Relaxed structures from a DFT study of Rh on Ta's site at the coherent twin boundary on (112) in Ta (Im-3m)

They can include metastable forms and reference structures, such as a clean host or a free molecule. Learned potentials proposed many of the starting structures, and made any amorphous part.

A guest at one site (RhTa155), relaxed in r2SCAN with the slip held:
156
Lattice="0 -9.348 0 8.5867 4.674 0 0 0 35.1495" pbc="T T T"
Ta 0.498 -7.011 0.669
Ta 3.359 -7.011 0.665
Ta 0.497 -2.337 0.672
Ta 3.358 -2.337 0.669
Ta 6.221 -2.337 0.668
Ta 6.222 2.337 0.67
Ta 2.409 -4.674 2.022
Ta 5.272 -4.673 2.016
Ta 8.134 -4.671 2.02
Ta 2.409 0 2.022
Ta 5.272 -0.001 2.016
Ta 8.134 -0.003 2.02
Ta 1.447 -7.011 3.368
Ta 1.455 -2.337 3.373
Ta 4.313 -2.337 3.372
Ta 7.178 -2.337 3.384
Ta 4.317 2.337 3.355
Ta 7.18 2.337 3.37
Ta 0.495 -4.679 4.735
Ta 3.357 -4.675 4.728
Ta 6.217 -4.671 4.718
Ta 0.495 0.005 4.735
Ta 3.357 0.001 4.728
Ta 6.217 -0.003 4.718
Ta 2.419 -7.011 6.044
Ta 2.387 -2.337 6.082
Ta 5.259 -2.337 6.083
Ta 8.125 -2.337 6.096
Ta 5.24 2.337 6.06
Ta 8.124 2.337 6.083
Ta 1.42 -4.697 7.381
Ta 4.282 -4.691 7.386
Ta 7.148 -4.706 7.358
Ta 1.42 0.023 7.381
Ta 4.282 0.017 7.386
Ta 7.148 0.032 7.358
Rh 0.577 -7.011 8.687
Ta 3.38 -7.011 8.774
Ta 0.589 -2.337 8.787
Ta 3.469 -2.337 8.773
Ta 6.377 -2.337 8.76
Ta 6.286 2.337 8.778
Ta 2.005 -4.687 10.116
Ta 4.872 -4.676 10.113
Ta 7.726 -4.679 10.096
Ta 2.005 0.013 10.116
Ta 4.872 0.002 10.113
Ta 7.726 0.005 10.096
Ta 0.017 -7.011 11.433
Ta 2.874 -7.011 11.542
Ta 2.863 -2.337 11.502
Ta 5.748 -2.337 11.486
Ta 5.718 2.337 11.532
Ta 8.585 2.337 11.507
Ta 0.949 -4.684 12.791
Ta 3.817 -4.669 12.815
Ta 6.686 -4.664 12.815
Ta 0.949 0.01 12.791
Ta 3.817 -0.005 12.815
Ta 6.686 -0.01 12.815
Ta 1.917 -7.011 14.163
Ta 1.93 -2.337 14.158
Ta 4.794 -2.337 14.168
Ta 7.66 -2.337 14.151
Ta 4.786 2.337 14.183
Ta 7.651 2.337 14.163
Ta 0.023 -4.677 15.511
Ta 2.887 -4.672 15.515
Ta 5.749 -4.671 15.522
Ta 0.023 0.003 15.511
Ta 2.887 -0.002 15.515
Ta 5.749 -0.003 15.522
Ta 0.975 -7.011 16.862
Ta 3.841 -7.011 16.873
Ta 0.979 -2.337 16.86
Ta 3.837 -2.337 16.87
Ta 6.698 -2.337 16.871
Ta 6.705 2.337 16.863
Ta 1.928 -4.674 18.215
Ta 4.791 -4.672 18.223
Ta 7.652 -4.673 18.219
Ta 1.928 0 18.215
Ta 4.791 -0.002 18.223
Ta 7.652 -0.001 18.219
Ta 0.016 -7.011 19.569
Ta 2.879 -7.011 19.57
Ta 0.015 -2.337 19.567
Ta 2.876 -2.337 19.572
Ta 5.739 -2.337 19.573
Ta 5.741 2.337 19.57
Ta 0.969 -4.674 20.918
Ta 3.831 -4.675 20.923
Ta 6.694 -4.674 20.923
Ta 0.969 0 20.918
Ta 3.831 0.001 20.923
Ta 6.694 0 20.923
Ta 1.93 -7.011 22.271
Ta 1.928 -2.337 22.273
Ta 4.791 -2.337 22.275
Ta 7.654 -2.337 22.273
Ta 4.792 2.337 22.274
Ta 7.653 2.337 22.274
Ta 0.033 -4.674 23.628
Ta 2.895 -4.674 23.629
Ta 5.757 -4.674 23.63
Ta 0.033 0 23.628
Ta 2.895 0 23.629
Ta 5.757 0 23.63
Ta 0.984 -7.011 24.938
Ta 3.846 -7.011 24.938
Ta 0.984 -2.337 24.937
Ta 3.846 -2.337 24.938
Ta 6.708 -2.337 24.938
Ta 6.709 2.337 24.939
Ta 1.84 -4.674 26.342
Ta 4.702 -4.674 26.343
Ta 7.565 -4.674 26.342
Ta 1.84 0 26.342
Ta 4.702 0 26.343
Ta 7.565 0 26.342
Ta 0.407 -7.011 27.693
Ta 3.27 -7.011 27.692
Ta 0.408 -2.337 27.693
Ta 3.27 -2.337 27.693
Ta 6.132 -2.337 27.692
Ta 6.132 2.337 27.693
Ta 2.414 -4.674 29.097
Ta 5.276 -4.674 29.098
Ta 8.139 -4.674 29.098
Ta 2.414 0 29.097
Ta 5.276 0 29.098
Ta 8.139 0 29.098
Ta 1.463 -7.011 30.407
Ta 1.463 -2.337 30.406
Ta 4.326 -2.337 30.406
Ta 7.188 -2.337 30.406
Ta 4.325 2.337 30.406
Ta 7.187 2.337 30.406
Ta 0.499 -4.673 31.763
Ta 3.361 -4.674 31.762
Ta 6.223 -4.674 31.762
Ta 0.499 0 31.763
Ta 3.361 0 31.762
Ta 6.223 0 31.762
Ta 2.403 -7.011 33.115
Ta 2.402 -2.337 33.115
Ta 5.265 -2.337 33.114
Ta 8.128 -2.337 33.114
Ta 5.266 2.337 33.114
Ta 8.127 2.337 33.115
Ta 1.446 -4.673 34.466
Ta 4.309 -4.672 34.463
Ta 7.17 -4.673 34.465
Ta 1.446 -0.001 34.466
Ta 4.309 -0.002 34.463
Ta 7.17 -0.001 34.465

A guest at one site (RhTa155), relaxed in r2SCAN with the slip held:
156
Lattice="0 -9.348 0 8.5867 4.674 0 0 0 35.1495" pbc="T T T"
Ta 0.496 -7.012 0.665
Ta 3.358 -7.011 0.668
Ta 0.496 -2.336 0.665
Ta 3.358 -2.337 0.668
Ta 6.222 -2.337 0.666
Ta 6.222 2.337 0.666
Ta 2.412 -4.674 2.02
Ta 5.267 -4.674 2.022
Ta 8.131 -4.674 2.022
Ta 2.399 0 2.021
Ta 5.269 0 2.003
Ta 8.136 0 2.021
Ta 1.449 -7.013 3.373
Ta 1.449 -2.335 3.373
Ta 4.312 -2.332 3.376
Ta 7.177 -2.343 3.371
Ta 4.312 2.332 3.376
Ta 7.177 2.343 3.371
Ta 0.497 -4.674 4.719
Ta 3.355 -4.674 4.726
Ta 6.233 -4.674 4.727
Ta 0.507 0 4.722
Ta 3.359 0 4.687
Ta 6.191 0 4.705
Ta 8.104 -2.32 6.046
Ta 8.104 2.32 6.046
Ta 2.382 -7.028 6.067
Ta 2.382 -2.32 6.067
Ta 5.247 -2.336 6.073
Ta 5.247 2.336 6.073
Rh 1.441 0 7.335
Ta 1.441 -4.674 7.367
Ta 4.307 -4.674 7.366
Ta 7.207 -4.674 7.376
Ta 4.261 0 7.372
Ta 7.157 0 7.358
Ta 0.586 -7.02 8.732
Ta 0.586 -2.328 8.732
Ta 3.45 -7.005 8.779
Ta 3.45 -2.343 8.779
Ta 6.321 -2.337 8.763
Ta 6.321 2.337 8.763
Ta 2.018 -4.674 10.107
Ta 4.883 -4.674 10.12
Ta 7.712 -4.674 10.132
Ta 2.009 0 10.077
Ta 4.885 0 10.092
Ta 7.768 0 10.094
Ta 0.011 -7.015 11.493
Ta 2.868 -7.027 11.507
Ta 0.011 -2.333 11.493
Ta 2.868 -2.321 11.507
Ta 5.732 -2.336 11.511
Ta 5.732 2.336 11.511
Ta 0.957 -4.674 12.81
Ta 3.819 -4.674 12.819
Ta 6.682 -4.674 12.821
Ta 0.968 0 12.799
Ta 3.829 0 12.803
Ta 6.691 0 12.818
Ta 1.929 -7.013 14.165
Ta 1.929 -2.335 14.165
Ta 4.79 -2.336 14.172
Ta 7.655 -2.337 14.167
Ta 4.79 2.336 14.172
Ta 7.655 2.337 14.167
Ta 0.022 -4.674 15.52
Ta 2.886 -4.674 15.524
Ta 5.75 -4.674 15.522
Ta 0.026 0 15.515
Ta 2.885 0 15.52
Ta 5.747 0 15.524
Ta 0.977 -7.011 16.868
Ta 3.839 -7.012 16.873
Ta 0.977 -2.337 16.868
Ta 3.839 -2.336 16.873
Ta 6.701 -2.337 16.873
Ta 6.701 2.337 16.873
Ta 1.927 -4.674 18.219
Ta 4.79 -4.674 18.222
Ta 7.651 -4.674 18.223
Ta 1.926 0 18.221
Ta 4.789 0 18.224
Ta 7.652 0 18.223
Ta 0.013 -7.011 19.574
Ta 2.875 -7.011 19.574
Ta 0.013 -2.337 19.574
Ta 2.875 -2.337 19.574
Ta 5.738 -2.337 19.574
Ta 5.738 2.337 19.574
Ta 0.967 -4.674 20.923
Ta 3.829 -4.674 20.925
Ta 6.691 -4.674 20.925
Ta 0.967 0 20.924
Ta 3.829 0 20.926
Ta 6.692 0 20.925
Ta 1.926 -7.011 22.275
Ta 1.926 -2.337 22.275
Ta 4.788 -2.337 22.276
Ta 7.651 -2.337 22.276
Ta 4.788 2.337 22.276
Ta 7.651 2.337 22.276
Ta 0.029 -4.674 23.631
Ta 2.891 -4.674 23.631
Ta 5.754 -4.674 23.632
Ta 0.03 0 23.632
Ta 2.892 0 23.631
Ta 5.754 0 23.632
Ta 0.981 -7.011 24.94
Ta 3.843 -7.011 24.94
Ta 0.981 -2.337 24.94
Ta 3.843 -2.337 24.94
Ta 6.705 -2.337 24.94
Ta 6.705 2.337 24.94
Ta 1.836 -4.674 26.345
Ta 4.699 -4.674 26.345
Ta 7.561 -4.674 26.345
Ta 1.836 0 26.344
Ta 4.698 0 26.345
Ta 7.56 0 26.344
Ta 0.408 -7.011 27.696
Ta 3.269 -7.011 27.694
Ta 0.408 -2.337 27.696
Ta 3.269 -2.337 27.694
Ta 6.131 -2.337 27.695
Ta 6.131 2.337 27.695
Ta 2.413 -4.674 29.098
Ta 5.277 -4.674 29.099
Ta 8.138 -4.674 29.098
Ta 2.413 0 29.098
Ta 5.276 0 29.098
Ta 8.138 0 29.098
Ta 1.463 -7.01 30.408
Ta 1.463 -2.338 30.408
Ta 4.325 -2.337 30.407
Ta 7.188 -2.337 30.407
Ta 4.325 2.337 30.407
Ta 7.188 2.337 30.407
Ta 0.498 -4.674 31.764
Ta 3.361 -4.674 31.763
Ta 6.222 -4.674 31.764
Ta 0.499 0 31.761
Ta 3.362 0 31.764
Ta 6.223 0 31.763
Ta 2.4 -7.011 33.114
Ta 2.4 -2.337 33.114
Ta 5.262 -2.338 33.112
Ta 8.124 -2.338 33.114
Ta 5.262 2.338 33.112
Ta 8.124 2.338 33.114
Ta 1.449 -4.674 34.469
Ta 4.309 -4.674 34.466
Ta 7.17 -4.674 34.466
Ta 1.446 0 34.465
Ta 4.309 0 34.464
Ta 7.171 0 34.468

A guest at one site (RhTa155), relaxed in r2SCAN with the slip held:
156
Lattice="0 -9.348 0 8.5867 4.674 0 0 0 35.1495" pbc="T T T"
Ta 0.5 -7.011 0.683
Ta 3.353 -7.011 0.671
Ta 0.498 -2.337 0.671
Ta 3.362 -2.337 0.672
Ta 6.22 -2.337 0.673
Ta 6.22 2.337 0.653
Ta 2.406 -4.678 2.032
Ta 5.267 -4.679 2.025
Ta 8.131 -4.668 2.018
Ta 2.406 0.004 2.032
Ta 5.267 0.005 2.025
Ta 8.131 -0.006 2.018
Ta 4.319 2.337 3.337
Ta 1.464 -7.011 3.395
Ta 1.448 -2.337 3.374
Ta 4.306 -2.337 3.376
Ta 7.188 -2.337 3.376
Ta 7.153 2.337 3.352
Ta 0.476 -4.655 4.695
Ta 3.348 -4.692 4.721
Ta 6.211 -4.676 4.715
Ta 0.476 -0.019 4.695
Ta 3.348 0.018 4.721
Ta 6.211 0.002 4.715
Rh 2.391 -7.011 6.039
Ta 2.394 -2.337 6.057
Ta 5.262 -2.337 6.058
Ta 8.144 -2.337 6.054
Ta 5.225 2.337 6.051
Ta 8.106 2.337 6.057
Ta 1.445 -4.687 7.338
Ta 1.445 0.013 7.338
Ta 4.308 -4.667 7.372
Ta 7.169 -4.675 7.36
Ta 4.308 -0.007 7.372
Ta 7.169 0.001 7.36
Ta 3.415 -7.011 8.728
Ta 6.277 2.337 8.744
Ta 0.576 -7.011 8.773
Ta 0.578 -2.337 8.75
Ta 3.444 -2.337 8.751
Ta 6.334 -2.337 8.763
Ta 2.021 -4.684 10.088
Ta 4.88 -4.673 10.094
Ta 7.746 -4.68 10.104
Ta 2.021 0.01 10.088
Ta 4.88 -0.001 10.094
Ta 7.746 0.006 10.104
Ta 0.012 -7.011 11.508
Ta 2.873 -7.011 11.497
Ta 0.012 -2.337 11.508
Ta 2.872 -2.337 11.502
Ta 5.734 -2.337 11.509
Ta 5.737 2.337 11.506
Ta 0.966 -4.674 12.815
Ta 3.827 -4.674 12.812
Ta 6.688 -4.673 12.818
Ta 0.966 0 12.815
Ta 3.827 0 12.812
Ta 6.688 -0.001 12.818
Ta 1.931 -7.011 14.164
Ta 1.929 -2.337 14.169
Ta 4.791 -2.337 14.171
Ta 7.654 -2.337 14.173
Ta 4.791 2.337 14.169
Ta 7.652 2.337 14.17
Ta 0.022 -4.673 15.523
Ta 2.885 -4.674 15.519
Ta 5.747 -4.674 15.522
Ta 0.022 -0.001 15.523
Ta 2.885 0 15.519
Ta 5.747 0 15.522
Ta 0.976 -7.011 16.871
Ta 3.838 -7.011 16.87
Ta 0.978 -2.337 16.871
Ta 3.839 -2.337 16.87
Ta 6.702 -2.337 16.872
Ta 6.701 2.337 16.873
Ta 1.925 -4.674 18.223
Ta 4.787 -4.674 18.222
Ta 7.65 -4.674 18.224
Ta 1.925 0 18.223
Ta 4.787 0.001 18.222
Ta 7.65 0 18.224
Ta 0.01 -7.011 19.574
Ta 2.873 -7.011 19.575
Ta 0.012 -2.337 19.576
Ta 2.873 -2.337 19.574
Ta 5.735 -2.337 19.575
Ta 5.735 2.337 19.576
Ta 0.966 -4.674 20.926
Ta 3.828 -4.674 20.926
Ta 6.69 -4.674 20.926
Ta 0.966 0 20.926
Ta 3.828 0 20.926
Ta 6.69 0 20.926
Ta 1.925 -7.011 22.277
Ta 1.925 -2.337 22.277
Ta 4.787 -2.337 22.277
Ta 7.65 -2.337 22.277
Ta 4.787 2.337 22.277
Ta 7.649 2.337 22.277
Ta 0.028 -4.674 23.633
Ta 2.891 -4.674 23.633
Ta 5.753 -4.674 23.633
Ta 0.028 0 23.633
Ta 2.891 0 23.633
Ta 5.753 0 23.633
Ta 0.98 -7.011 24.941
Ta 3.842 -7.011 24.942
Ta 0.981 -2.337 24.942
Ta 3.843 -2.337 24.941
Ta 6.705 -2.337 24.941
Ta 6.705 2.337 24.942
Ta 1.836 -4.674 26.347
Ta 4.699 -4.674 26.346
Ta 7.561 -4.674 26.346
Ta 1.836 0 26.347
Ta 4.699 0 26.346
Ta 7.561 0 26.346
Ta 0.408 -7.011 27.696
Ta 3.27 -7.011 27.698
Ta 0.408 -2.337 27.697
Ta 3.27 -2.337 27.696
Ta 6.132 -2.337 27.696
Ta 6.133 2.337 27.696
Ta 2.416 -4.673 29.102
Ta 5.278 -4.674 29.1
Ta 8.141 -4.674 29.101
Ta 2.416 -0.001 29.102
Ta 5.278 0 29.1
Ta 8.141 0 29.101
Ta 1.466 -7.011 30.409
Ta 1.466 -2.337 30.411
Ta 4.328 -2.337 30.409
Ta 7.19 -2.337 30.409
Ta 4.329 2.337 30.41
Ta 7.191 2.337 30.409
Ta 0.5 -4.675 31.765
Ta 3.363 -4.674 31.766
Ta 6.225 -4.673 31.763
Ta 0.5 0.001 31.765
Ta 3.363 0 31.766
Ta 6.225 -0.001 31.763
Ta 2.402 -7.011 33.118
Ta 2.406 -2.337 33.121
Ta 5.265 -2.337 33.116
Ta 8.127 -2.337 33.116
Ta 5.265 2.337 33.112
Ta 8.129 2.337 33.118
Ta 1.447 -4.676 34.469
Ta 4.309 -4.673 34.468
Ta 7.173 -4.673 34.464
Ta 1.447 0.002 34.469
Ta 4.309 -0.001 34.468
Ta 7.173 -0.001 34.464

A guest at one site (RhTa155), relaxed in r2SCAN with the slip held:
156
Lattice="0 -9.348 0 8.5867 4.674 0 0 0 35.1495" pbc="T T T"
Ta 0.475 -6.992 0.649
Ta 0.475 -2.356 0.649
Ta 3.346 -7.034 0.676
Ta 3.346 -2.314 0.676
Ta 6.208 -2.337 0.668
Ta 6.208 2.337 0.668
Ta 2.406 -4.674 2.004
Ta 5.276 -4.674 2.004
Ta 8.162 -4.674 2.008
Rh 2.404 0 2.002
Ta 5.239 0 2
Ta 8.125 0 2.004
Ta 1.464 -7.035 3.332
Ta 1.464 -2.313 3.332
Ta 7.191 -2.338 3.343
Ta 7.191 2.338 3.343
Ta 4.336 -2.355 3.359
Ta 4.336 2.355 3.359
Ta 0.505 -4.674 4.68
Ta 3.361 -4.674 4.685
Ta 6.243 -4.674 4.7
Ta 0.494 0 4.716
Ta 3.357 0 4.66
Ta 6.215 0 4.68
Ta 2.401 -7.018 6.028
Ta 2.401 -2.33 6.028
Ta 5.26 -2.333 6.038
Ta 8.125 -2.342 6.037
Ta 5.26 2.333 6.038
Ta 8.125 2.342 6.037
Ta 1.443 -4.674 7.347
Ta 4.304 -4.674 7.346
Ta 1.451 0 7.343
Ta 4.304 0 7.341
Ta 7.171 0 7.346
Ta 7.168 -4.674 7.363
Ta 0.586 -7.012 8.75
Ta 3.447 -7.013 8.752
Ta 0.586 -2.336 8.75
Ta 3.447 -2.334 8.752
Ta 6.308 -2.336 8.755
Ta 6.308 2.336 8.755
Ta 2.018 -4.674 10.103
Ta 4.88 -4.674 10.101
Ta 7.74 -4.674 10.108
Ta 2.015 0 10.099
Ta 4.881 0 10.107
Ta 7.742 0 10.1
Ta 0.01 -7.01 11.508
Ta 2.872 -7.012 11.507
Ta 0.01 -2.338 11.508
Ta 2.872 -2.336 11.507
Ta 5.734 -2.337 11.51
Ta 5.734 2.337 11.51
Ta 0.961 -4.674 12.816
Ta 3.823 -4.674 12.816
Ta 6.686 -4.674 12.819
Ta 0.962 0 12.816
Ta 3.824 0 12.818
Ta 6.687 0 12.816
Ta 1.926 -7.011 14.172
Ta 1.926 -2.337 14.172
Ta 4.788 -2.337 14.173
Ta 7.651 -2.337 14.173
Ta 4.788 2.337 14.173
Ta 7.651 2.337 14.173
Ta 0.022 -4.674 15.524
Ta 2.884 -4.674 15.525
Ta 5.747 -4.674 15.525
Ta 0.023 0 15.524
Ta 2.885 0 15.525
Ta 5.747 0 15.525
Ta 0.977 -7.011 16.876
Ta 3.839 -7.011 16.876
Ta 0.977 -2.337 16.876
Ta 3.839 -2.337 16.876
Ta 6.702 -2.337 16.876
Ta 6.702 2.337 16.876
Ta 1.926 -4.674 18.228
Ta 4.788 -4.674 18.227
Ta 7.651 -4.674 18.228
Ta 1.926 0 18.228
Ta 4.788 0 18.228
Ta 7.651 0 18.227
Ta 0.013 -7.011 19.58
Ta 2.875 -7.011 19.58
Ta 0.013 -2.337 19.58
Ta 2.875 -2.337 19.58
Ta 5.737 -2.337 19.58
Ta 5.737 2.337 19.58
Ta 0.968 -4.674 20.931
Ta 3.83 -4.674 20.931
Ta 6.693 -4.674 20.93
Ta 0.968 0 20.931
Ta 3.83 0 20.931
Ta 6.693 0 20.93
Ta 1.927 -7.011 22.283
Ta 1.927 -2.337 22.283
Ta 4.789 -2.337 22.282
Ta 7.651 -2.337 22.282
Ta 4.789 2.337 22.282
Ta 7.651 2.337 22.282
Ta 0.031 -4.674 23.639
Ta 2.892 -4.674 23.639
Ta 5.754 -4.674 23.638
Ta 0.03 0 23.639
Ta 2.892 0 23.639
Ta 5.755 0 23.637
Ta 0.981 -7.011 24.948
Ta 3.844 -7.011 24.948
Ta 0.981 -2.337 24.948
Ta 3.844 -2.337 24.948
Ta 6.706 -2.337 24.946
Ta 6.706 2.337 24.946
Ta 1.835 -4.674 26.354
Ta 4.697 -4.674 26.352
Ta 7.559 -4.674 26.353
Ta 1.837 0 26.353
Ta 4.699 0 26.351
Ta 7.561 0 26.352
Ta 0.405 -7.013 27.703
Ta 3.266 -7.01 27.703
Ta 0.405 -2.335 27.703
Ta 3.266 -2.338 27.703
Ta 6.128 -2.338 27.699
Ta 6.128 2.338 27.699
Ta 2.411 -4.674 29.111
Ta 5.273 -4.674 29.107
Ta 8.137 -4.674 29.11
Ta 2.41 0 29.109
Ta 5.272 0 29.103
Ta 8.135 0 29.108
Ta 1.46 -7.013 30.417
Ta 1.46 -2.335 30.417
Ta 4.322 -2.338 30.416
Ta 7.186 -2.337 30.412
Ta 4.322 2.338 30.416
Ta 7.186 2.337 30.412
Ta 0.495 -4.674 31.773
Ta 3.358 -4.674 31.775
Ta 6.217 -4.674 31.773
Ta 0.498 0 31.785
Ta 3.352 0 31.774
Ta 6.219 0 31.755
Ta 2.393 -7.016 33.134
Ta 2.393 -2.332 33.134
Ta 5.255 -2.331 33.126
Ta 8.119 -2.342 33.12
Ta 5.255 2.331 33.126
Ta 8.119 2.342 33.12
Ta 4.313 0 34.442
Ta 1.44 -4.674 34.475
Ta 4.296 -4.674 34.477
Ta 7.178 -4.674 34.475
Ta 1.452 0 34.498
Ta 7.143 0 34.457

A guest at one site (RhTa155), relaxed in r2SCAN with the slip held:
156
Lattice="0 -9.348 0 8.5867 4.674 0 0 0 35.1495" pbc="T T T"
Rh 0.495 -7.011 0.655
Ta 3.328 -7.011 0.652
Ta 0.495 -2.337 0.655
Ta 3.365 -2.337 0.654
Ta 6.249 -2.337 0.657
Ta 6.212 2.337 0.656
Ta 2.428 -4.653 2.007
Ta 5.282 -4.673 1.991
Ta 8.143 -4.651 1.984
Ta 2.428 -0.021 2.007
Ta 5.282 -0.001 1.991
Ta 8.143 -0.023 1.984
Ta 1.446 -7.011 3.311
Ta 1.457 -2.337 3.336
Ta 4.307 2.337 3.334
Ta 7.188 2.337 3.332
Ta 4.339 -2.337 3.351
Ta 7.172 -2.337 3.365
Ta 0.502 -4.679 4.674
Ta 3.361 -4.679 4.686
Ta 6.226 -4.668 4.683
Ta 0.502 0.005 4.674
Ta 3.361 0.005 4.686
Ta 6.226 -0.006 4.683
Ta 2.394 -7.011 6.03
Ta 2.393 -2.337 6.04
Ta 8.124 -2.337 6.038
Ta 5.258 2.337 6.041
Ta 8.117 2.337 6.038
Ta 5.257 -2.337 6.055
Ta 1.442 -4.675 7.349
Ta 7.169 -4.674 7.349
Ta 1.442 0.001 7.349
Ta 7.169 0 7.349
Ta 4.304 -4.674 7.354
Ta 4.304 0 7.354
Ta 0.586 -7.011 8.753
Ta 3.447 -7.011 8.755
Ta 0.583 -2.337 8.75
Ta 3.446 -2.337 8.753
Ta 6.31 -2.337 8.759
Ta 6.31 2.337 8.756
Ta 2.016 -4.675 10.105
Ta 4.878 -4.675 10.107
Ta 7.74 -4.674 10.105
Ta 2.016 0.001 10.105
Ta 4.878 0.001 10.107
Ta 7.74 0 10.105
Ta 0.01 -7.011 11.509
Ta 2.872 -7.011 11.51
Ta 0.01 -2.337 11.507
Ta 2.872 -2.337 11.51
Ta 5.734 -2.337 11.511
Ta 5.734 2.337 11.509
Ta 0.96 -4.674 12.818
Ta 3.822 -4.674 12.819
Ta 6.684 -4.674 12.819
Ta 0.96 0 12.818
Ta 3.822 0 12.819
Ta 6.684 0 12.819
Ta 1.926 -7.011 14.174
Ta 1.925 -2.337 14.174
Ta 4.788 -2.337 14.175
Ta 7.65 -2.337 14.174
Ta 4.788 2.337 14.175
Ta 7.65 2.337 14.174
Ta 0.022 -4.674 15.526
Ta 2.884 -4.674 15.526
Ta 5.746 -4.674 15.527
Ta 0.022 0 15.526
Ta 2.884 0 15.526
Ta 5.746 0 15.527
Ta 0.977 -7.011 16.877
Ta 3.839 -7.011 16.877
Ta 0.977 -2.337 16.877
Ta 3.839 -2.337 16.877
Ta 6.702 -2.337 16.877
Ta 6.702 2.337 16.877
Ta 1.927 -4.674 18.229
Ta 4.789 -4.674 18.229
Ta 7.651 -4.674 18.229
Ta 1.927 0 18.229
Ta 4.789 0 18.229
Ta 7.651 0 18.229
Ta 0.013 -7.011 19.582
Ta 2.876 -7.011 19.582
Ta 0.014 -2.337 19.582
Ta 2.876 -2.337 19.582
Ta 5.738 -2.337 19.581
Ta 5.738 2.337 19.581
Ta 0.969 -4.674 20.932
Ta 3.831 -4.674 20.932
Ta 6.694 -4.674 20.932
Ta 0.969 0 20.932
Ta 3.831 0 20.932
Ta 6.694 0 20.932
Ta 1.927 -7.011 22.284
Ta 1.927 -2.337 22.284
Ta 4.79 -2.337 22.284
Ta 7.652 -2.337 22.284
Ta 4.79 2.337 22.284
Ta 7.652 2.337 22.284
Ta 0.031 -4.674 23.641
Ta 2.893 -4.674 23.64
Ta 5.756 -4.674 23.64
Ta 0.031 0 23.641
Ta 2.893 0 23.64
Ta 5.756 0 23.64
Ta 0.981 -7.011 24.95
Ta 3.843 -7.011 24.948
Ta 3.843 -2.337 24.95
Ta 6.705 -2.337 24.949
Ta 6.706 2.337 24.949
Ta 0.981 -2.337 24.951
Ta 1.837 -4.674 26.354
Ta 4.7 -4.673 26.352
Ta 7.561 -4.673 26.353
Ta 1.837 0 26.354
Ta 4.7 -0.001 26.352
Ta 7.561 -0.001 26.353
Ta 0.405 -7.011 27.706
Ta 3.267 -7.011 27.7
Ta 0.408 -2.337 27.708
Ta 3.267 -2.337 27.703
Ta 6.13 -2.337 27.704
Ta 6.132 2.337 27.706
Ta 2.409 -4.674 29.11
Ta 5.274 -4.674 29.105
Ta 8.135 -4.673 29.11
Ta 2.409 0 29.11
Ta 5.274 0 29.105
Ta 8.135 -0.001 29.11
Ta 1.453 -7.011 30.421
Ta 1.46 -2.337 30.421
Ta 4.32 -2.337 30.418
Ta 7.184 -2.337 30.429
Ta 4.321 2.337 30.404
Ta 7.185 2.337 30.419
Ta 0.489 -4.679 31.784
Ta 3.352 -4.68 31.776
Ta 6.216 -4.669 31.773
Ta 0.489 0.005 31.784
Ta 3.352 0.006 31.776
Ta 6.216 -0.005 31.773
Ta 2.406 -7.011 33.094
Ta 2.39 -2.337 33.127
Ta 5.27 -2.337 33.125
Ta 8.131 -2.337 33.148
Ta 5.239 2.337 33.108
Ta 8.121 2.337 33.123
Ta 1.434 -4.697 34.474
Ta 4.295 -4.675 34.467
Ta 7.15 -4.695 34.452
Ta 1.434 0.023 34.474
Ta 4.295 0.001 34.467
Ta 7.15 0.021 34.452
